Relaxed structures: I-42d MgGeP2(100) on Fd-3m Si(110)

2 cells of MgGeP2(100) on 6 of Si(110), with [001] along [001]; the film is strained by +2.6% and +0.3% in the plane and −1.6% along its normal. The learned potential PET-MAD placed the film on the substrate, for up to three pairs of terminations. DFT then relaxed up to 6 Å on each side of the interface, with the rest of the substrate held and the rest of the film rigid, and the same atoms of each slab alone.

The interface (28 Ge, 12 H, 28 Mg, 56 P and 144 Si atoms), relaxed in r2SCAN+rVV10:
268
Lattice="0 10.862 0 -11.5209 0 0 0 0 57.6" pbc="T T F"
H -11.513 2.223 7.213
H -7.673 2.223 7.213
H -3.832 2.223 7.213
H -9.589 4.58 7.213
H -5.749 4.58 7.213
H -1.909 4.58 7.213
H -11.513 7.654 7.213
H -7.673 7.654 7.213
H -3.832 7.654 7.213
H -9.589 10.011 7.213
H -5.749 10.011 7.213
H -1.909 10.011 7.213
Si -9.593 0.02 8.429
Si -5.753 0.02 8.429
Si -1.913 0.02 8.429
Si -11.513 1.355 8.43
Si -7.672 1.355 8.43
Si -3.832 1.355 8.43
Si -9.593 5.451 8.429
Si -5.753 5.451 8.429
Si -1.913 5.451 8.429
Si -11.513 6.786 8.43
Si -7.672 6.786 8.43
Si -3.832 6.786 8.43
Si -11.515 2.723 10.329
Si -7.675 2.723 10.329
Si -3.834 2.723 10.329
Si -9.594 4.077 10.328
Si -5.754 4.077 10.328
Si -1.914 4.077 10.328
Si -11.515 8.154 10.329
Si -7.675 8.154 10.329
Si -3.834 8.154 10.329
Si -9.594 9.508 10.328
Si -5.754 9.508 10.328
Si -1.914 9.508 10.328
Si -9.599 0.004 12.243
Si -5.758 0.004 12.243
Si -1.918 0.004 12.243
Si -11.517 1.359 12.242
Si -7.677 1.359 12.242
Si -3.836 1.359 12.242
Si -9.599 5.435 12.243
Si -5.758 5.435 12.243
Si -1.918 5.435 12.243
Si -11.517 6.79 12.242
Si -7.677 6.79 12.242
Si -3.836 6.79 12.242
Si -7.681 2.716 14.156
Si -3.84 2.716 14.156
Si 0 2.716 14.156
Si -9.601 4.073 14.156
Si -5.76 4.073 14.156
Si -1.92 4.073 14.156
Si -7.681 8.146 14.156
Si -3.84 8.146 14.156
Si 0 8.146 14.156
Si -9.601 9.504 14.156
Si -5.76 9.504 14.156
Si -1.92 9.504 14.156
Si -9.601 0 16.076
Si -5.76 0 16.076
Si -1.92 0 16.076
Si -7.681 1.358 16.076
Si -3.84 1.358 16.076
Si 0 1.358 16.076
Si -9.601 5.431 16.076
Si -5.76 5.431 16.076
Si -1.92 5.431 16.076
Si -7.681 6.789 16.076
Si -3.84 6.789 16.076
Si 0 6.789 16.076
Si -7.681 2.716 17.997
Si -3.84 2.716 17.997
Si 0 2.716 17.997
Si -9.601 4.073 17.997
Si -5.76 4.073 17.997
Si -1.92 4.073 17.997
Si -7.681 8.146 17.997
Si -3.84 8.146 17.997
Si 0 8.146 17.997
Si -9.601 9.504 17.997
Si -5.76 9.504 17.997
Si -1.92 9.504 17.997
Si -9.601 0 19.917
Si -5.76 0 19.917
Si -1.92 0 19.917
Si -7.681 1.358 19.917
Si -3.84 1.358 19.917
Si 0 1.358 19.917
Si -9.601 5.431 19.917
Si -5.76 5.431 19.917
Si -1.92 5.431 19.917
Si -7.681 6.789 19.917
Si -3.84 6.789 19.917
Si 0 6.789 19.917
Si -7.681 2.716 21.837
Si -3.84 2.716 21.837
Si 0 2.716 21.837
Si -9.601 4.073 21.837
Si -5.76 4.073 21.837
Si -1.92 4.073 21.837
Si -7.681 8.146 21.837
Si -3.84 8.146 21.837
Si 0 8.146 21.837
Si -9.601 9.504 21.837
Si -5.76 9.504 21.837
Si -1.92 9.504 21.837
Si -9.601 0 23.757
Si -5.76 0 23.757
Si -1.92 0 23.757
Si -7.681 1.358 23.757
Si -3.84 1.358 23.757
Si 0 1.358 23.757
Si -9.601 5.431 23.757
Si -5.76 5.431 23.757
Si -1.92 5.431 23.757
Si -7.681 6.789 23.757
Si -3.84 6.789 23.757
Si 0 6.789 23.757
Si -1.95 3.98 25.604
Si -0.002 8.215 25.614
Si -7.693 8.274 25.566
Si -7.703 2.659 25.729
Si -3.876 2.659 25.689
Si -9.612 4.014 25.661
Si -5.78 4.05 25.704
Si -3.841 8.158 25.688
Si -1.937 9.543 25.704
Si -9.63 9.589 25.735
Si -5.734 9.562 25.701
Si -0.006 2.661 25.76
Si -1.947 5.445 27.376
Si -0.041 6.741 27.396
Si -7.735 6.868 27.367
Si -9.609 5.471 27.473
Si -5.811 5.569 27.512
Si -3.835 6.857 27.648
Si -7.729 1.275 27.683
Si -3.824 1.363 27.658
Si -5.777 10.834 27.699
Si -1.925 10.806 27.711
Si -0.038 1.331 27.784
Si -9.681 10.752 27.845
Si -3.81 3.099 29.291
Si -1.775 4.323 29.401
Si -0.261 7.869 29.377
Si -7.743 8.008 29.364
Si -7.557 2.749 29.506
Si -5.776 4.31 29.478
Si -8.966 4.65 29.576
Si -3.903 8.149 29.622
Si -5.854 9.451 29.592
Si -9.795 9.191 29.735
Si -1.941 9.513 29.675
Si -0.465 2.43 29.927
P -1.178 6.11 30.742
P -7.725 6.158 30.704
P -10.27 3.482 31.009
P -4.248 2.346 31.316
Mg -0.056 10.202 31.67
Ge -8.432 2.136 31.832
Mg -5.385 10.656 31.823
Ge -5.48 4.414 31.915
Mg -2.925 7.517 31.957
Ge -2.117 1.927 32.08
Mg -8.792 8.005 32.066
Ge -11.459 4.968 32.331
P -9.716 0.602 33.164
P -7.048 3.322 33.27
P -4.422 6.035 33.296
P -3.588 0.514 33.405
P -6.907 9.033 33.447
P -9.985 6.298 33.49
P -1.221 8.757 33.546
P -1.231 3.504 33.55
Ge -5.631 7.465 34.719
Mg -5.437 1.926 34.755
Mg -11.213 1.952 34.816
Mg -8.418 4.778 34.825
Ge -8.43 10.236 34.75
Mg -2.817 4.896 34.873
Ge -11.315 7.519 34.894
Ge -2.598 10.024 34.924
P -4.156 8.725 36.065
P -9.837 8.889 36.068
P -7.168 0.678 36.233
P -1.407 0.678 36.233
P -6.806 6.104 36.237
P -1.045 6.104 36.237
P -9.863 3.392 36.399
P -4.102 3.392 36.399
Mg -11.307 10.191 37.648
Mg -5.547 10.191 37.648
Ge -8.426 2.036 37.651
Ge -2.665 2.036 37.651
Ge -11.305 4.741 37.652
Ge -5.545 4.741 37.652
Mg -8.423 7.458 37.65
Mg -2.663 7.458 37.65
P -6.987 3.391 38.9
P -1.227 3.391 38.9
P -9.686 0.673 39.064
P -3.925 0.673 39.064
P -10.048 6.109 39.061
P -4.287 6.109 39.061
P -6.983 8.823 39.226
P -1.222 8.823 39.226
Mg -11.303 2.027 40.477
Mg -5.543 2.027 40.477
Mg -8.427 4.76 40.475
Mg -2.667 4.76 40.475
Ge -11.306 7.467 40.479
Ge -5.545 7.467 40.479
Ge -8.425 10.172 40.479
Ge -2.664 10.172 40.479
P -9.867 8.822 41.728
P -4.107 8.822 41.728
P -7.168 0.678 41.888
P -1.407 0.678 41.888
P -6.806 6.104 41.892
P -1.045 6.104 41.892
P -9.863 3.392 42.054
P -4.102 3.392 42.054
Ge -8.426 2.036 43.306
Ge -2.665 2.036 43.306
Ge -11.305 4.741 43.307
Ge -5.545 4.741 43.307
Mg -8.423 7.458 43.305
Mg -2.663 7.458 43.305
Mg -11.307 10.191 43.302
Mg -5.547 10.191 43.302
P -6.987 3.391 44.555
P -1.227 3.391 44.555
P -9.686 0.673 44.719
P -3.925 0.673 44.719
P -10.048 6.109 44.715
P -4.287 6.109 44.715
P -6.983 8.823 44.881
P -1.222 8.823 44.881
Mg -11.485 1.886 46
Mg -5.724 1.886 46
Ge -11.305 7.49 46.141
Ge -5.545 7.49 46.141
Mg -8.399 4.763 46.161
Mg -2.638 4.763 46.161
Ge -8.381 10.173 46.167
Ge -2.62 10.173 46.167
P -10.06 3.274 47.398
P -4.299 3.274 47.398
P -9.859 8.847 47.465
P -4.099 8.847 47.465
P -7.276 0.723 47.67
P -1.516 0.723 47.67
P -6.698 6.167 47.653
P -0.938 6.167 47.653
Mg -10.81 0.069 48.598
Mg -5.05 0.069 48.598
Mg -8.74 6.967 48.794
Mg -2.979 6.967 48.794
Ge -11.328 4.497 48.904
Ge -5.568 4.497 48.904
Ge -8.913 1.944 48.959
Ge -3.152 1.944 48.959
P -7.798 3.675 50.207
P -2.038 3.675 50.207
P -9.437 5.127 50.376
P -3.677 5.127 50.376

The strained slab of I-42d MgGeP2(100) alone (28 Ge, 28 Mg and 56 P atoms), relaxed in r2SCAN+rVV10:
112
Lattice="0 10.862 0 -11.5209 0 0 0 0 33.6" pbc="T T F"
P -7.514 5.146 6.907
P -1.754 5.146 6.907
P -9.184 3.708 7.063
P -3.424 3.709 7.063
Ge -8.045 1.951 8.32
Ge -2.285 1.952 8.321
Ge -11.391 4.536 8.385
Ge -5.631 4.535 8.385
Mg -8.226 6.984 8.472
Mg -2.465 6.985 8.471
Mg -6.134 0.063 8.638
Mg -0.373 0.064 8.638
P -9.687 0.735 9.607
P -3.926 0.734 9.607
P -10.238 6.173 9.656
P -4.477 6.172 9.655
P -7.088 8.857 9.805
P -1.327 8.858 9.805
P -6.917 3.292 9.871
P -1.157 3.292 9.871
Mg -8.549 4.773 11.108
Mg -2.788 4.773 11.108
Ge -11.395 7.52 11.136
Ge -5.634 7.519 11.136
Ge -8.568 10.193 11.099
Ge -2.807 10.192 11.1
Mg -11.226 1.909 11.261
Mg -5.465 1.909 11.261
P -9.967 8.862 12.395
P -4.207 8.861 12.395
P -7.269 0.701 12.558
P -1.508 0.701 12.558
P -6.907 6.127 12.562
P -1.146 6.127 12.562
P -9.964 3.415 12.724
P -4.203 3.415 12.724
Ge -8.527 2.059 13.976
Ge -2.766 2.059 13.976
Ge -11.406 4.764 13.977
Ge -5.646 4.764 13.977
Mg -8.524 7.481 13.975
Mg -2.764 7.481 13.975
Mg -11.408 10.213 13.973
Mg -5.648 10.213 13.973
P -7.088 3.413 15.225
P -1.328 3.413 15.225
P -9.787 0.696 15.389
P -4.027 0.696 15.389
P -10.149 6.132 15.386
P -4.389 6.132 15.386
P -7.084 8.846 15.551
P -1.323 8.846 15.551
Mg -11.405 2.05 16.802
Mg -5.644 2.05 16.802
Mg -8.528 4.782 16.8
Mg -2.768 4.782 16.8
Ge -11.407 7.49 16.804
Ge -5.647 7.49 16.804
Ge -8.526 10.195 16.804
Ge -2.765 10.195 16.804
P -9.969 8.844 18.053
P -4.208 8.844 18.053
P -7.269 0.701 18.213
P -1.508 0.701 18.213
P -6.907 6.127 18.216
P -1.146 6.127 18.216
P -9.964 3.415 18.379
P -4.203 3.415 18.379
Ge -8.527 2.059 19.631
Ge -2.766 2.059 19.631
Ge -11.406 4.764 19.632
Ge -5.646 4.764 19.632
Mg -8.524 7.481 19.63
Mg -2.764 7.481 19.63
Mg -11.408 10.213 19.628
Mg -5.648 10.213 19.628
P -7.088 3.413 20.88
P -1.328 3.413 20.88
P -9.787 0.696 21.044
P -4.027 0.696 21.044
P -10.149 6.132 21.041
P -4.389 6.132 21.041
P -7.084 8.846 21.206
P -1.323 8.846 21.206
Mg -5.826 1.909 22.325
Mg -0.065 1.909 22.325
Mg -8.5 4.785 22.486
Mg -2.74 4.785 22.486
Ge -11.406 7.513 22.466
Ge -5.646 7.513 22.466
Ge -8.482 10.195 22.492
Ge -2.721 10.195 22.492
P -10.161 3.296 23.723
P -4.4 3.296 23.723
P -9.96 8.87 23.79
P -4.2 8.87 23.79
P -7.378 0.746 23.995
P -1.617 0.746 23.995
P -6.8 6.189 23.978
P -1.039 6.189 23.978
Mg -10.912 0.091 24.923
Mg -5.151 0.091 24.923
Mg -8.841 6.99 25.12
Mg -3.08 6.99 25.12
Ge -11.429 4.519 25.229
Ge -5.669 4.519 25.229
Ge -9.014 1.966 25.284
Ge -3.254 1.966 25.284
P -7.9 3.698 26.532
P -2.139 3.698 26.532
P -9.539 5.149 26.701
P -3.778 5.149 26.701

The interface (28 Ge, 12 H, 28 Mg, 56 P and 144 Si atoms), relaxed in r2SCAN+rVV10:
268
Lattice="0 10.862 0 -11.5209 0 0 0 0 57.6" pbc="T T F"
H -11.513 2.223 7.106
H -7.673 2.223 7.106
H -3.832 2.223 7.106
H -9.589 4.58 7.106
H -5.749 4.58 7.106
H -1.909 4.58 7.106
H -11.513 7.654 7.106
H -7.673 7.654 7.106
H -3.832 7.654 7.106
H -9.589 10.011 7.106
H -5.749 10.011 7.106
H -1.909 10.011 7.106
Si -9.593 0.02 8.321
Si -5.753 0.02 8.321
Si -1.913 0.02 8.321
Si -11.513 1.355 8.322
Si -7.672 1.355 8.322
Si -3.832 1.355 8.322
Si -9.593 5.451 8.321
Si -5.753 5.451 8.321
Si -1.913 5.451 8.321
Si -11.513 6.786 8.322
Si -7.672 6.786 8.322
Si -3.832 6.786 8.322
Si -11.515 2.723 10.222
Si -7.675 2.723 10.222
Si -3.834 2.723 10.222
Si -9.594 4.077 10.22
Si -5.754 4.077 10.22
Si -1.914 4.077 10.22
Si -11.515 8.154 10.222
Si -7.675 8.154 10.222
Si -3.834 8.154 10.222
Si -9.594 9.508 10.22
Si -5.754 9.508 10.22
Si -1.914 9.508 10.22
Si -9.599 0.004 12.136
Si -5.758 0.004 12.136
Si -1.918 0.004 12.136
Si -11.517 1.359 12.134
Si -7.677 1.359 12.134
Si -3.836 1.359 12.134
Si -9.599 5.435 12.136
Si -5.758 5.435 12.136
Si -1.918 5.435 12.136
Si -11.517 6.79 12.134
Si -7.677 6.79 12.134
Si -3.836 6.79 12.134
Si -7.681 2.716 14.049
Si -3.84 2.716 14.049
Si 0 2.716 14.049
Si -9.601 4.073 14.049
Si -5.76 4.073 14.049
Si -1.92 4.073 14.049
Si -7.681 8.146 14.049
Si -3.84 8.146 14.049
Si 0 8.146 14.049
Si -9.601 9.504 14.049
Si -5.76 9.504 14.049
Si -1.92 9.504 14.049
Si -9.601 0 15.969
Si -5.76 0 15.969
Si -1.92 0 15.969
Si -7.681 1.358 15.969
Si -3.84 1.358 15.969
Si 0 1.358 15.969
Si -9.601 5.431 15.969
Si -5.76 5.431 15.969
Si -1.92 5.431 15.969
Si -7.681 6.789 15.969
Si -3.84 6.789 15.969
Si 0 6.789 15.969
Si -7.681 2.716 17.889
Si -3.84 2.716 17.889
Si 0 2.716 17.889
Si -9.601 4.073 17.889
Si -5.76 4.073 17.889
Si -1.92 4.073 17.889
Si -7.681 8.146 17.889
Si -3.84 8.146 17.889
Si 0 8.146 17.889
Si -9.601 9.504 17.889
Si -5.76 9.504 17.889
Si -1.92 9.504 17.889
Si -9.601 0 19.809
Si -5.76 0 19.809
Si -1.92 0 19.809
Si -7.681 1.358 19.809
Si -3.84 1.358 19.809
Si 0 1.358 19.809
Si -9.601 5.431 19.809
Si -5.76 5.431 19.809
Si -1.92 5.431 19.809
Si -7.681 6.789 19.809
Si -3.84 6.789 19.809
Si 0 6.789 19.809
Si -7.681 2.716 21.73
Si -3.84 2.716 21.73
Si 0 2.716 21.73
Si -9.601 4.073 21.73
Si -5.76 4.073 21.73
Si -1.92 4.073 21.73
Si -7.681 8.146 21.73
Si -3.84 8.146 21.73
Si 0 8.146 21.73
Si -9.601 9.504 21.73
Si -5.76 9.504 21.73
Si -1.92 9.504 21.73
Si -9.601 0 23.65
Si -5.76 0 23.65
Si -1.92 0 23.65
Si -7.681 1.358 23.65
Si -3.84 1.358 23.65
Si 0 1.358 23.65
Si -9.601 5.431 23.65
Si -5.76 5.431 23.65
Si -1.92 5.431 23.65
Si -7.681 6.789 23.65
Si -3.84 6.789 23.65
Si 0 6.789 23.65
Si -7.697 2.773 25.518
Si -3.841 2.853 25.464
Si -9.617 9.419 25.499
Si -1.909 9.434 25.504
Si -0.001 2.73 25.614
Si -9.63 4.129 25.612
Si -5.791 4.122 25.61
Si -1.881 4.147 25.643
Si -7.649 8.097 25.62
Si -3.857 8.074 25.634
Si -0.007 8.081 25.578
Si -5.747 9.47 25.572
Si -1.939 0.121 27.22
Si -3.837 1.426 27.245
Si -7.734 1.309 27.311
Si -9.634 10.844 27.308
Si -5.744 0.064 27.406
Si -11.496 1.435 27.601
Si -9.606 5.496 27.572
Si -3.921 6.635 27.577
Si -7.603 6.734 27.584
Si -0.003 6.946 27.643
Si -5.797 5.172 27.745
Si -1.902 5.467 27.668
Si -2.193 9.739 29.131
Si -7.87 2.382 29.341
Si -3.729 2.382 29.348
Si -9.5 9.734 29.328
Si -3.818 8.029 29.431
Si -0.098 8.699 29.373
Si -1.925 3.949 29.526
Si -9.475 4.134 29.491
Si -5.155 9.939 29.466
Si -8.029 7.859 29.615
Si -11.457 2.745 29.686
Si -5.773 3.574 29.684
P -3.503 0.35 30.49
P -8.86 0.665 30.554
P -6.585 8.992 30.906
Ge -8.646 5.955 31.099
P -0.912 7.662 31.119
Ge -5.043 7.438 31.681
Mg -10.608 1.81 32.013
Ge -1.98 4.469 31.96
Mg -2.048 9.763 32.171
Mg -6.346 3.239 32.257
Ge -10.633 6.922 32.29
Mg -8.017 10.257 32.475
P -6.65 5.879 32.655
P -3.483 3.123 33.123
P -8.829 3.149 33.243
P -0.561 5.478 33.447
P -3.819 8.5 33.401
P -0.665 0.497 33.534
P -9.531 8.582 33.523
P -6.274 0.699 33.6
Ge -2.205 1.852 34.742
Mg -7.808 7.134 34.722
Ge -7.934 1.758 34.831
Mg -5.011 4.522 34.763
Mg -2.102 7.127 34.756
Ge -5.006 9.972 34.796
Mg -10.495 4.157 34.865
Ge -10.807 9.968 34.859
P -3.541 0.433 36.045
P -9.347 0.416 36.107
P -6.651 3.132 36.204
P -0.89 3.132 36.204
P -6.289 8.558 36.207
P -0.528 8.558 36.207
P -9.346 5.846 36.369
P -3.585 5.846 36.369
Mg -10.79 1.783 37.618
Mg -5.03 1.783 37.618
Ge -7.909 4.49 37.622
Ge -2.148 4.49 37.622
Ge -10.788 7.195 37.622
Ge -5.028 7.195 37.622
Mg -7.906 9.912 37.621
Mg -2.146 9.912 37.621
P -6.47 5.845 38.871
P -0.71 5.845 38.871
P -9.169 3.127 39.035
P -3.408 3.127 39.035
P -9.531 8.563 39.031
P -3.771 8.563 39.031
P -6.466 0.415 39.197
P -0.705 0.415 39.197
Ge -7.908 1.764 40.45
Ge -2.147 1.764 40.45
Mg -10.786 4.481 40.448
Mg -5.026 4.481 40.448
Mg -7.91 7.214 40.446
Mg -2.15 7.214 40.446
Ge -10.789 9.921 40.449
Ge -5.029 9.921 40.449
P -9.351 0.414 41.698
P -3.59 0.414 41.698
P -6.651 3.132 41.859
P -0.89 3.132 41.859
P -6.289 8.558 41.862
P -0.528 8.558 41.862
P -9.346 5.846 42.024
P -3.585 5.846 42.024
Mg -10.79 1.783 43.273
Mg -5.03 1.783 43.273
Ge -7.909 4.49 43.277
Ge -2.148 4.49 43.277
Ge -10.788 7.195 43.277
Ge -5.028 7.195 43.277
Mg -7.906 9.912 43.275
Mg -2.146 9.912 43.275
P -6.47 5.845 44.526
P -0.71 5.845 44.526
P -9.169 3.127 44.689
P -3.408 3.127 44.689
P -9.531 8.563 44.686
P -3.771 8.563 44.686
P -6.466 0.415 44.852
P -0.705 0.415 44.852
Ge -7.918 1.763 46.114
Ge -2.158 1.763 46.114
Mg -10.833 4.41 46.141
Mg -5.072 4.41 46.141
Mg -8.005 7.111 46.052
Mg -2.245 7.111 46.052
Ge -10.8 9.92 46.107
Ge -5.04 9.92 46.107
P -9.263 0.345 47.402
P -3.503 0.345 47.402
P -6.387 8.492 47.383
P -0.627 8.492 47.383
P -6.743 3.123 47.663
P -0.982 3.123 47.663
P -9.379 5.733 47.776
P -3.619 5.733 47.776
Ge -10.528 7.52 48.697
Ge -4.767 7.52 48.697
Mg -11.092 1.33 48.816
Mg -5.331 1.33 48.816
Ge -7.446 5.033 48.882
Ge -1.685 5.033 48.882
Mg -7.801 9.761 49.133
Mg -2.041 9.761 49.133
P -10.027 8.957 50.351
P -4.267 8.957 50.351
P -5.784 10.449 50.526
P -0.023 10.449 50.526

The strained slab of I-42d MgGeP2(100) alone (28 Ge, 28 Mg and 56 P atoms), relaxed in r2SCAN+rVV10:
112
Lattice="0 10.862 0 -11.5209 0 0 0 0 33.6" pbc="T T F"
P -10.094 10.549 6.713
P -4.333 10.551 6.713
P -5.883 9.073 6.869
P -0.123 9.072 6.868
Mg -8.099 9.823 8.162
Mg -2.339 9.823 8.162
Mg -10.614 1.402 8.423
Mg -4.853 1.403 8.423
Ge -8.454 5.092 8.41
Ge -2.695 5.094 8.408
Ge -11.245 7.691 8.583
Ge -5.484 7.691 8.583
P -6.478 5.768 9.443
P -0.718 5.768 9.443
P -9.145 3.144 9.584
P -3.383 3.146 9.584
P -6.644 0.39 9.864
P -0.884 0.389 9.864
P -9.527 8.516 9.865
P -3.766 8.516 9.865
Ge -7.986 1.802 11.143
Ge -2.225 1.803 11.143
Mg -10.816 4.438 11.107
Mg -5.056 4.438 11.107
Mg -7.887 7.125 11.173
Mg -2.126 7.125 11.173
Ge -10.851 9.96 11.156
Ge -5.09 9.961 11.157
P -9.434 0.467 12.412
P -3.673 0.467 12.412
P -6.724 3.153 12.56
P -0.964 3.153 12.56
P -6.362 8.579 12.564
P -0.602 8.579 12.564
P -9.419 5.867 12.726
P -3.659 5.867 12.726
Mg -10.864 1.803 13.975
Mg -5.104 1.803 13.975
Ge -7.982 4.511 13.978
Ge -2.222 4.511 13.978
Ge -10.862 7.216 13.979
Ge -5.101 7.216 13.979
Mg -7.98 9.933 13.977
Mg -2.219 9.933 13.977
P -6.544 5.865 15.227
P -0.784 5.865 15.227
P -9.242 3.148 15.391
P -3.482 3.148 15.391
P -9.605 8.584 15.388
P -3.844 8.584 15.388
P -6.539 0.436 15.553
P -0.779 0.436 15.553
Ge -7.982 1.785 16.806
Ge -2.221 1.785 16.806
Mg -10.86 4.502 16.805
Mg -5.1 4.502 16.805
Mg -7.984 7.234 16.802
Mg -2.223 7.234 16.802
Ge -10.863 9.942 16.806
Ge -5.102 9.942 16.806
P -9.424 0.434 18.055
P -3.664 0.434 18.055
P -6.724 3.153 18.215
P -0.964 3.153 18.215
P -6.362 8.579 18.218
P -0.602 8.579 18.218
P -9.419 5.867 18.381
P -3.659 5.867 18.381
Mg -10.864 1.803 19.63
Mg -5.104 1.803 19.63
Ge -7.982 4.511 19.633
Ge -2.222 4.511 19.633
Ge -10.862 7.216 19.634
Ge -5.101 7.216 19.634
Mg -7.98 9.933 19.632
Mg -2.219 9.933 19.632
P -6.544 5.865 20.882
P -0.784 5.865 20.882
P -9.242 3.148 21.046
P -3.482 3.148 21.046
P -9.605 8.584 21.043
P -3.844 8.584 21.043
P -6.539 0.436 21.208
P -0.779 0.436 21.208
Mg -8.079 7.132 22.409
Mg -2.318 7.132 22.409
Ge -7.992 1.784 22.471
Ge -2.232 1.784 22.471
Mg -10.907 4.431 22.497
Mg -5.146 4.431 22.497
Ge -10.874 9.941 22.463
Ge -5.114 9.941 22.463
P -6.461 8.513 23.739
P -0.7 8.513 23.739
P -9.337 0.365 23.758
P -3.576 0.365 23.758
P -6.817 3.144 24.02
P -1.056 3.144 24.02
P -9.453 5.754 24.133
P -3.693 5.754 24.133
Ge -10.602 7.541 25.054
Ge -4.841 7.541 25.054
Mg -11.165 1.351 25.173
Mg -5.405 1.351 25.173
Ge -7.519 5.054 25.238
Ge -1.759 5.054 25.238
Mg -7.875 9.782 25.489
Mg -2.114 9.782 25.489
P -10.101 8.978 26.708
P -4.34 8.978 26.708
P -5.858 10.47 26.882
P -0.097 10.47 26.882
